Relaxed structures: R-3 MnTiO3(0001) on F-43m CdTe(111)B

3 cells of MnTiO3(0001) on 4 of CdTe(111)B, with [1-100] along [10-1]; the film is strained by +4.2% and +4.2% in the plane and −2.0% along its normal. The learned potential PET-MAD placed the film on the substrate, for up to three pairs of terminations. DFT then relaxed up to 6 Å on each side of the interface, with the rest of the substrate held and the rest of the film rigid, and the same atoms of each slab alone.

The interface (24 Cd, 24 Mn, 72 O, 24 Te and 24 Ti atoms), relaxed in r2SCAN+rVV10:
168
Lattice="9.2304 0 0 4.6152 7.9938 0 0 0 51.2" pbc="T T F"
Te 6.928 1.641 6.634
Cd 11.536 4.221 6.612
Te 4.873 5.19 6.63
Te 8.969 5.186 6.625
Cd 9.428 7.893 6.611
Cd 13.668 7.9 6.611
Te 2.317 1.34 6.66
Cd 2.31 1.333 9.504
Cd 6.924 1.347 9.458
Cd 4.63 5.322 9.454
Cd 9.219 5.322 9.452
Te 4.615 2.665 10.426
Te 9.23 2.665 10.426
Te 6.923 6.662 10.426
Te 11.538 6.662 10.426
Cd 4.615 2.665 13.253
Cd 9.23 2.665 13.253
Cd 6.923 6.662 13.253
Cd 11.538 6.662 13.253
Te 0 0 14.195
Te 4.615 0 14.195
Te 2.308 3.997 14.195
Te 6.923 3.997 14.195
Cd 0 0 17.021
Cd 4.615 0 17.021
Cd 2.308 3.997 17.021
Cd 6.923 3.997 17.021
Te 2.308 1.332 17.963
Te 6.923 1.332 17.963
Te 4.615 5.329 17.963
Te 9.23 5.329 17.963
Cd 2.308 1.332 20.789
Cd 6.923 1.332 20.789
Cd 4.615 5.329 20.789
Cd 9.23 5.329 20.789
Te 9.229 2.648 21.592
Te 4.601 2.682 21.721
Te 11.53 6.662 21.743
Te 6.943 6.662 21.826
Cd 9.32 2.699 24.338
Cd 4.527 2.859 24.538
Cd 11.476 6.608 24.58
Cd 7.316 6.671 24.686
Te 4.714 7.836 25.414
Te 7.005 3.935 25.495
Te 4.799 0.272 25.636
Te 11.38 4.009 25.663
Cd 8.069 1.675 27.127
Mn 9.801 4.228 28.22
Mn 5.074 6.848 28.195
Mn 4.999 1.456 28.27
O 9.638 2.25 28.739
O 6.746 2.408 28.794
O 3.389 2.49 28.792
O 5.099 4.931 28.773
O 8.089 5.124 28.811
O 11.432 5.172 28.833
O 6.751 7.794 28.788
O 12.627 7.886 28.789
O 9.69 7.548 28.89
Ti 2.009 1.485 29.549
Ti 6.624 4.229 29.553
Ti 11.26 6.838 29.628
Ti 3.542 4.169 30.047
Ti 8.203 6.829 30.047
Ti 8.146 1.51 30.186
O 3.345 0.56 30.897
O 0.518 0.826 30.92
O 2.145 3.17 30.894
O 7.963 3.222 30.935
O 5.125 3.471 30.879
O 6.772 5.788 30.888
O 12.616 5.903 30.921
O 9.749 6.133 30.95
O 6.78 0.485 30.977
Mn 5.062 1.519 31.729
Mn 9.706 4.174 31.732
Mn 5.109 6.819 31.726
Mn 2.013 1.508 32.513
Mn 6.625 4.167 32.513
Mn 11.245 6.83 32.553
O 6.563 2.231 33.334
O 3.723 2.417 33.334
O 9.597 2.529 33.334
O 11.178 4.896 33.334
O 8.338 5.081 33.334
O 4.982 5.194 33.334
O 6.563 7.561 33.334
O 12.954 7.746 33.334
O 9.597 7.858 33.334
Ti 8.166 1.504 34.12
Ti 3.551 4.169 34.12
Ti 8.166 6.834 34.12
Ti 5.09 1.505 34.68
Ti 9.705 4.169 34.68
Ti 5.09 6.834 34.68
O 3.659 0.478 35.464
O 9.533 0.59 35.465
O 6.695 0.779 35.465
O 8.274 3.143 35.464
O 4.917 3.254 35.465
O 2.079 3.443 35.465
O 3.659 5.808 35.464
O 9.533 5.919 35.465
O 6.695 6.108 35.465
Mn 2.013 1.504 36.314
Mn 6.628 4.169 36.314
Mn 11.243 6.833 36.314
Mn 8.165 1.505 37.109
Mn 3.55 4.169 37.109
Mn 8.165 6.834 37.109
O 3.486 2.231 37.957
O 9.877 2.417 37.957
O 6.52 2.529 37.956
O 8.102 4.896 37.957
O 5.262 5.081 37.957
O 11.135 5.194 37.956
O 12.717 7.561 37.957
O 9.877 7.746 37.957
O 6.52 7.858 37.956
Ti 5.089 1.504 38.742
Ti 9.705 4.169 38.742
Ti 5.089 6.834 38.742
Ti 2.013 1.505 39.303
Ti 6.628 4.169 39.303
Ti 11.244 6.834 39.303
O 0.582 0.478 40.087
O 6.456 0.59 40.087
O 3.618 0.779 40.088
O 5.197 3.143 40.087
O 11.071 3.254 40.087
O 8.233 3.443 40.088
O 9.812 5.808 40.087
O 6.456 5.919 40.087
O 3.618 6.108 40.088
Mn 8.166 1.503 40.95
Mn 3.551 4.168 40.95
Mn 8.166 6.832 40.95
Mn 5.09 1.503 41.552
Mn 9.705 4.167 41.552
Mn 5.09 6.832 41.552
O 9.664 2.263 42.469
O 6.764 2.417 42.469
O 3.462 2.495 42.47
O 5.048 4.928 42.469
O 11.379 5.082 42.469
O 8.077 5.16 42.47
O 9.664 7.592 42.469
O 6.764 7.747 42.469
O 12.692 7.824 42.47
Ti 2.012 1.504 43.292
Ti 6.627 4.168 43.292
Ti 11.242 6.833 43.292
Ti 8.167 1.504 43.846
Ti 3.551 4.169 43.846
Ti 8.167 6.833 43.846
O 3.397 0.547 44.564
O 6.764 0.516 44.562
O 0.495 0.784 44.56
O 2.148 3.18 44.562
O 8.012 3.212 44.564
O 5.111 3.449 44.56
O 6.764 5.845 44.562
O 3.397 5.877 44.564
O 9.726 6.114 44.56
Mn 5.089 1.504 44.657
Mn 9.704 4.168 44.657
Mn 5.089 6.833 44.657

The strained slab of R-3 MnTiO3(0001) alone (24 Mn, 72 O and 24 Ti atoms), relaxed in r2SCAN+rVV10:
120
Lattice="9.2304 0 0 4.6152 7.9938 0 0 0 30.24" pbc="T T F"
Mn 5.088 1.506 7.069
Mn 9.703 4.17 7.065
Mn 5.087 6.835 7.077
O 9.68 2.21 7.228
O 3.4 2.505 7.228
O 6.797 2.467 7.229
O 5.066 4.873 7.228
O 11.412 5.131 7.227
O 8.017 5.17 7.227
O 9.68 7.539 7.229
O 6.797 7.796 7.229
O 12.63 7.835 7.228
Ti 2.01 1.505 7.988
Ti 6.627 4.171 7.988
Ti 11.241 6.834 7.988
Ti 8.163 1.506 8.469
Ti 3.55 4.168 8.468
Ti 8.166 6.836 8.468
O 6.75 0.501 9.329
O 3.387 0.568 9.328
O 0.511 0.782 9.327
O 2.135 3.165 9.328
O 8.002 3.233 9.328
O 5.126 3.446 9.328
O 6.75 5.83 9.327
O 12.618 5.898 9.327
O 9.743 6.112 9.328
Mn 5.088 1.505 10.183
Mn 9.704 4.17 10.182
Mn 5.088 6.834 10.183
Mn 2.012 1.505 10.926
Mn 6.628 4.169 10.926
Mn 11.243 6.834 10.926
O 6.563 2.232 11.744
O 3.723 2.417 11.744
O 9.597 2.529 11.744
O 11.178 4.896 11.744
O 8.338 5.081 11.744
O 4.982 5.194 11.744
O 6.563 7.561 11.744
O 12.954 7.746 11.744
O 9.597 7.859 11.744
Ti 8.166 1.505 12.53
Ti 3.551 4.169 12.53
Ti 8.166 6.834 12.53
Ti 5.09 1.505 13.09
Ti 9.705 4.169 13.09
Ti 5.09 6.834 13.09
O 3.659 0.479 13.874
O 9.533 0.59 13.875
O 6.695 0.779 13.875
O 8.274 3.143 13.874
O 4.917 3.254 13.875
O 2.08 3.444 13.875
O 3.659 5.808 13.874
O 9.533 5.919 13.875
O 6.695 6.108 13.875
Mn 2.013 1.504 14.724
Mn 6.628 4.169 14.724
Mn 11.243 6.833 14.724
Mn 8.165 1.505 15.519
Mn 3.55 4.17 15.519
Mn 8.165 6.834 15.519
O 3.486 2.232 16.367
O 9.877 2.417 16.367
O 6.52 2.529 16.366
O 8.102 4.896 16.367
O 5.262 5.081 16.367
O 11.135 5.194 16.366
O 12.717 7.561 16.367
O 9.877 7.746 16.367
O 6.52 7.859 16.366
Ti 5.089 1.505 17.152
Ti 9.705 4.169 17.152
Ti 5.089 6.834 17.152
Ti 2.013 1.505 17.712
Ti 6.628 4.169 17.712
Ti 11.244 6.834 17.712
O 0.582 0.479 18.497
O 6.456 0.59 18.497
O 3.618 0.779 18.498
O 5.197 3.143 18.497
O 11.071 3.254 18.497
O 8.233 3.444 18.498
O 9.812 5.808 18.497
O 6.456 5.919 18.497
O 3.618 6.108 18.498
Mn 8.166 1.503 19.36
Mn 3.551 4.168 19.36
Mn 8.166 6.832 19.36
Mn 5.09 1.503 19.962
Mn 9.705 4.168 19.962
Mn 5.09 6.832 19.962
O 9.664 2.263 20.879
O 6.764 2.418 20.879
O 3.462 2.495 20.88
O 5.048 4.928 20.879
O 11.379 5.082 20.879
O 8.077 5.16 20.88
O 9.664 7.593 20.879
O 6.764 7.747 20.879
O 12.692 7.825 20.88
Ti 2.012 1.504 21.702
Ti 6.627 4.169 21.702
Ti 11.242 6.833 21.702
Ti 8.167 1.504 22.256
Ti 3.551 4.169 22.256
Ti 8.167 6.834 22.256
O 3.397 0.548 22.974
O 6.764 0.516 22.971
O 0.496 0.785 22.97
O 2.148 3.18 22.971
O 8.012 3.212 22.974
O 5.111 3.449 22.97
O 6.764 5.845 22.971
O 3.397 5.877 22.974
O 9.726 6.114 22.97
Mn 5.089 1.504 23.067
Mn 9.705 4.169 23.067
Mn 5.089 6.833 23.067

The interface (24 Cd, 24 Mn, 72 O, 24 Te and 24 Ti atoms), relaxed in r2SCAN+rVV10:
168
Lattice="9.2304 0 0 4.6152 7.9938 0 0 0 56" pbc="T T F"
Te 2.314 3.997 7.585
Cd 2.31 1.56 9.273
Cd 4.422 5.212 9.28
Cd 9.438 5.22 9.282
Te 6.926 6.665 9.937
Cd 6.931 1.343 10.39
Te 4.593 2.676 10.6
Te 9.264 2.684 10.598
Te 11.545 6.642 10.596
Cd 4.615 2.665 13.369
Cd 9.23 2.665 13.369
Cd 6.923 6.662 13.369
Cd 11.538 6.662 13.369
Te 0 0 14.311
Te 4.615 0 14.311
Te 2.308 3.997 14.311
Te 6.923 3.997 14.311
Cd 0 0 17.137
Cd 4.615 0 17.137
Cd 2.308 3.997 17.137
Cd 6.923 3.997 17.137
Te 2.308 1.332 18.079
Te 6.923 1.332 18.079
Te 4.615 5.329 18.079
Te 9.23 5.329 18.079
Cd 2.308 1.332 20.906
Cd 6.923 1.332 20.906
Cd 4.615 5.329 20.906
Cd 9.23 5.329 20.906
Te 4.615 2.665 21.848
Te 9.23 2.665 21.848
Te 6.923 6.662 21.848
Te 11.538 6.662 21.848
Cd 4.635 2.599 24.67
Cd 9.272 2.747 24.669
Cd 6.829 6.679 24.666
Cd 11.528 6.669 24.666
Te 6.909 4.005 25.497
Te 9.188 0.086 25.638
Te 9.165 7.937 25.641
Te 2.376 3.994 25.658
Cd 6.905 4.016 28.285
Cd 11.667 4.605 28.43
Cd 9.632 7.579 28.412
Cd 13.244 7.854 28.405
Te 6.681 1.473 29.527
Te 4.822 5.477 29.536
Te 9.197 5.095 29.552
Mn 5.437 1.337 32.27
Mn 10.009 4.016 32.283
Mn 5.401 6.638 32.27
O 3.745 0.354 32.579
O 7.122 0.361 32.65
O 0.782 0.6 32.579
O 2.477 3.043 32.577
O 8.337 3.003 32.593
O 5.393 3.291 32.594
O 7.114 5.698 32.593
O 3.716 5.667 32.655
O 10.014 5.964 32.651
Ti 2.335 1.333 33.348
Ti 6.948 3.997 33.376
Ti 11.565 6.663 33.435
Ti 8.486 1.326 33.86
Ti 3.868 4.003 33.861
Ti 8.494 6.664 33.86
O 10.07 2.04 34.698
O 3.692 2.273 34.699
O 7.088 2.344 34.715
O 5.449 4.703 34.716
O 8.312 4.944 34.713
O 11.696 4.997 34.745
O 10.057 7.379 34.743
O 12.939 7.61 34.745
O 7.085 7.679 34.699
Mn 5.404 1.339 35.555
Mn 10.022 3.989 35.556
Mn 5.419 6.664 35.555
Mn 2.334 1.333 36.305
Mn 6.949 3.997 36.321
Mn 11.565 6.662 36.349
O 0.688 0.308 37.146
O 4.045 0.42 37.146
O 6.885 0.606 37.147
O 5.303 2.972 37.146
O 8.66 3.085 37.146
O 2.269 3.27 37.147
O 9.918 5.637 37.146
O 4.045 5.749 37.146
O 6.885 5.935 37.147
Ti 8.488 1.332 37.932
Ti 3.873 3.997 37.932
Ti 8.488 6.662 37.932
Ti 5.412 1.332 38.492
Ti 10.027 3.997 38.492
Ti 5.412 6.662 38.492
O 7.016 2.058 39.278
O 9.854 2.247 39.277
O 3.98 2.358 39.276
O 11.632 4.723 39.278
O 5.239 4.912 39.277
O 8.595 5.023 39.276
O 7.016 7.387 39.278
O 9.854 7.576 39.277
O 13.21 7.688 39.276
Mn 2.334 1.333 40.126
Mn 6.949 3.997 40.126
Mn 11.565 6.662 40.126
Mn 8.487 1.332 40.921
Mn 3.872 3.997 40.921
Mn 8.487 6.661 40.921
O 6.842 0.308 41.769
O 0.968 0.42 41.769
O 3.808 0.606 41.769
O 2.226 2.972 41.769
O 5.583 3.085 41.769
O 8.423 3.27 41.769
O 6.842 5.637 41.769
O 10.198 5.749 41.769
O 3.808 5.935 41.769
Ti 5.411 1.332 42.554
Ti 10.026 3.997 42.554
Ti 5.411 6.662 42.554
Ti 2.335 1.332 43.115
Ti 6.95 3.997 43.115
Ti 11.565 6.662 43.115
O 3.939 2.058 43.9
O 6.777 2.247 43.9
O 10.134 2.358 43.899
O 8.555 4.723 43.9
O 11.393 4.912 43.9
O 5.518 5.023 43.899
O 13.17 7.387 43.9
O 6.777 7.576 43.9
O 10.134 7.688 43.899
Mn 8.488 1.334 44.762
Mn 3.873 3.998 44.762
Mn 8.488 6.663 44.762
Mn 5.411 1.334 45.365
Mn 10.026 3.999 45.365
Mn 5.411 6.663 45.365
O 3.783 0.342 46.282
O 7.085 0.419 46.282
O 0.754 0.574 46.281
O 8.398 3.006 46.282
O 2.47 3.084 46.282
O 5.37 3.238 46.281
O 3.783 5.671 46.282
O 7.085 5.748 46.282
O 9.985 5.903 46.281
Ti 2.333 1.333 47.104
Ti 6.949 3.997 47.104
Ti 11.564 6.662 47.104
Ti 8.488 1.333 47.659
Ti 3.873 3.997 47.659
Ti 8.488 6.662 47.659
O 10.047 2.052 48.372
O 3.718 2.289 48.376
O 7.085 2.321 48.374
O 5.432 4.717 48.372
O 8.333 4.954 48.376
O 11.7 4.986 48.374
O 10.047 7.382 48.372
O 12.949 7.619 48.376
O 7.085 7.65 48.374
Mn 5.411 1.333 48.469
Mn 10.026 3.997 48.469
Mn 5.411 6.662 48.469
